Relaxed structures from a DFT study of Au on Si's site next to Sn on Si's site in Si (Fd-3m)

They can include metastable forms, forms that only their symmetry keeps from distorting, and reference structures, such as a clean host or a free molecule. Many lattices were held, and may come from another functional. Learned potentials proposed many of the starting structures, and made any amorphous part.

A supercell with the defect (1 Au, 214 Si and 1 Sn atoms, charge -1), relaxed in r2SCAN:
216
Lattice="16.3327 0 0 0 0 16.3327 0 -16.3327 0" pbc="T T T"
Si 0.681 -15.651 0.674
Si 11.573 -15.654 0.668
Si 6.144 -15.646 0.689
Si 3.407 -12.92 0.68
Si 8.853 -12.929 0.674
Si 14.292 -12.935 0.667
Si 0.68 -10.204 0.675
Si 6.126 -10.206 0.681
Si 11.57 -10.212 0.674
Si 3.4 -7.482 0.688
Si 8.845 -7.486 0.682
Si 14.287 -7.504 0.685
Si 0.679 -4.768 0.681
Si 6.119 -4.763 0.689
Si 11.564 -4.771 0.683
Si 3.404 -2.042 0.682
Si 8.836 -2.042 0.691
Si 14.289 -2.044 0.674
Si 4.772 -14.283 2.035
Si 10.214 -14.291 2.03
Si 15.654 -14.287 2.033
Si 2.048 -11.55 2.032
Si 7.49 -11.568 2.037
Si 12.934 -11.57 2.03
Si 4.765 -8.842 2.043
Si 10.209 -8.849 2.038
Si 15.65 -8.847 2.04
Si 7.483 -6.124 2.044
Si 12.926 -6.136 2.037
Si 10.195 -3.409 2.034
Si 15.649 -3.404 2.037
Si 2.043 -0.676 2.037
Si 7.484 -0.68 2.043
Si 12.929 -0.681 2.033
Si 2.039 -6.119 2.05
Si 4.758 -3.399 2.05
Si 3.408 -15.643 3.391
Si 8.838 -15.646 3.384
Si 14.288 -15.648 3.395
Si 0.68 -12.903 3.376
Si 6.125 -12.922 3.403
Si 11.571 -12.928 3.391
Si 3.401 -10.195 3.407
Si 8.846 -10.206 3.402
Si 14.288 -10.199 3.389
Si 0.676 -7.484 3.406
Si 6.12 -7.48 3.408
Si 11.563 -7.488 3.405
Si 3.393 -4.755 3.417
Si 8.838 -4.763 3.408
Si 14.283 -4.769 3.392
Si 0.675 -2.036 3.395
Si 6.128 -2.037 3.399
Si 11.548 -2.041 3.379
Si 2.05 -14.253 4.721
Si 15.651 -11.545 4.74
Si 12.898 -3.41 4.726
Si 4.779 -0.668 4.748
Si 10.178 -0.681 4.731
Si 7.492 -14.283 4.756
Si 12.927 -14.285 4.753
Si 4.764 -11.557 4.763
Si 10.212 -11.567 4.757
Si 2.038 -8.837 4.774
Si 7.484 -8.842 4.763
Si 12.928 -8.848 4.761
Si 4.756 -6.117 4.771
Si 10.201 -6.125 4.765
Si 15.643 -6.122 4.765
Si 2.028 -3.384 4.775
Si 7.477 -3.4 4.769
Si 15.651 -0.676 4.755
Si 0.677 -15.587 6.065
Si 6.136 -15.643 6.12
Si 11.523 -15.649 6.075
Si 3.406 -12.92 6.122
Si 8.848 -12.921 6.122
Si 14.295 -12.901 6.088
Si 0.68 -10.209 6.127
Si 6.12 -10.195 6.127
Si 11.568 -10.209 6.125
Si 3.39 -7.466 6.137
Si 8.839 -7.483 6.128
Si 14.285 -7.488 6.128
Si 6.11 -4.755 6.134
Si 11.561 -4.765 6.124
Si 0.657 -4.746 6.135
Si 3.42 -2.019 6.107
Si 8.845 -2.042 6.123
Si 14.228 -2.032 6.071
Si 15.629 -14.266 7.44
Si 15.506 -3.435 7.436
Si 12.865 -0.666 7.42
Si 2.147 -0.512 7.379
Si 4.805 -14.253 7.478
Si 10.206 -14.288 7.476
Si 2.034 -11.578 7.493
Si 7.496 -11.551 7.48
Si 12.933 -11.573 7.478
Si 4.753 -8.837 7.489
Si 10.203 -8.849 7.482
Si 15.65 -8.848 7.488
Si 2.023 -6.101 7.504
Si 7.477 -6.12 7.489
Si 12.908 -6.142 7.489
Si 4.751 -3.383 7.499
Si 10.208 -3.4 7.49
Si 7.49 -0.676 7.484
Si 14.281 -15.686 8.697
Si 8.853 -15.651 8.846
Si 0.679 -12.959 8.849
Si 6.15 -12.904 8.848
Si 11.584 -12.948 8.845
Si 3.4 -10.209 8.848
Si 8.853 -10.206 8.847
Si 14.294 -10.218 8.847
Si 8.845 -4.768 8.848
Si 11.577 -2.044 8.847
Si 3.46 -15.587 8.851
Si 0.673 -7.484 8.855
Si 6.12 -7.484 8.851
Si 11.555 -7.5 8.851
Si 14.235 -4.783 8.869
Si 3.39 -4.744 8.87
Si 6.132 -2.036 8.852
Sn 0.658 -1.914 8.862
Si 2.086 -14.265 10.233
Si 7.495 -14.287 10.205
Si 12.969 -14.345 10.165
Si 10.219 -11.578 10.199
Si 15.658 -11.586 10.202
Si 4.788 -11.545 10.209
Si 12.933 -8.853 10.206
Si 2.04 -8.848 10.21
Si 7.488 -8.847 10.21
Si 4.761 -6.121 10.217
Si 10.186 -6.148 10.213
Si 15.648 -6.118 10.211
Si 7.49 -3.404 10.21
Si 12.889 -3.425 10.246
Si 4.771 -0.676 10.209
Si 10.215 -0.684 10.204
Si 2.087 -3.432 10.351
Au 15.434 -0.473 10.429
Si 14.315 -12.981 11.547
Si 0.827 -15.68 11.584
Si 11.599 -15.676 11.561
Si 6.132 -15.648 11.571
Si 3.44 -12.901 11.565
Si 8.861 -12.935 11.568
Si 0.68 -10.218 11.566
Si 6.138 -10.199 11.572
Si 11.582 -10.226 11.566
Si 3.399 -7.488 11.575
Si 8.842 -7.504 11.572
Si 14.289 -7.487 11.571
Si 0.658 -4.782 11.624
Si 6.134 -4.769 11.576
Si 11.535 -4.795 11.569
Si 14.235 -2.119 11.624
Si 3.453 -2.03 11.631
Si 8.853 -2.044 11.57
Si 4.774 -14.285 12.933
Si 10.23 -14.306 12.913
Si 15.697 -14.34 12.897
Si 2.049 -11.572 12.928
Si 7.498 -11.57 12.926
Si 12.952 -11.602 12.908
Si 10.217 -8.861 12.925
Si 15.654 -8.853 12.927
Si 4.767 -8.847 12.932
Si 7.49 -6.136 12.934
Si 12.926 -6.127 12.933
Si 10.203 -3.412 12.937
Si 7.494 -0.681 12.93
Si 2.038 -6.141 12.951
Si 4.799 -3.409 12.96
Si 15.614 -3.424 12.971
Si 2.106 -0.664 12.996
Si 12.908 -0.73 12.953
Si 8.859 -15.654 14.286
Si 14.3 -15.675 14.261
Si 3.452 -15.648 14.337
Si 0.684 -12.944 14.28
Si 6.137 -12.928 14.289
Si 11.58 -12.942 14.28
Si 3.403 -10.208 14.292
Si 8.853 -10.212 14.29
Si 14.294 -10.225 14.278
Si 0.676 -7.5 14.305
Si 6.122 -7.487 14.297
Si 11.572 -7.496 14.288
Si 3.403 -4.764 14.298
Si 8.844 -4.771 14.296
Si 14.291 -4.794 14.324
Si 0.68 -2.043 14.283
Si 6.147 -2.041 14.311
Si 11.541 -2.048 14.319
Si 7.498 -14.29 15.645
Si 12.947 -14.306 15.631
Si 4.771 -11.567 15.648
Si 10.217 -11.576 15.642
Si 15.661 -11.575 15.644
Si 12.934 -8.861 15.642
Si 10.211 -6.133 15.649
Si 15.656 -0.684 15.645
Si 2.052 -14.287 15.655
Si 2.045 -8.848 15.657
Si 7.489 -8.849 15.651
Si 4.762 -6.124 15.659
Si 15.647 -6.148 15.674
Si 2.037 -3.399 15.651
Si 7.492 -3.409 15.664
Si 12.923 -3.412 15.657
Si 4.796 -0.68 15.681
Si 10.191 -0.687 15.668
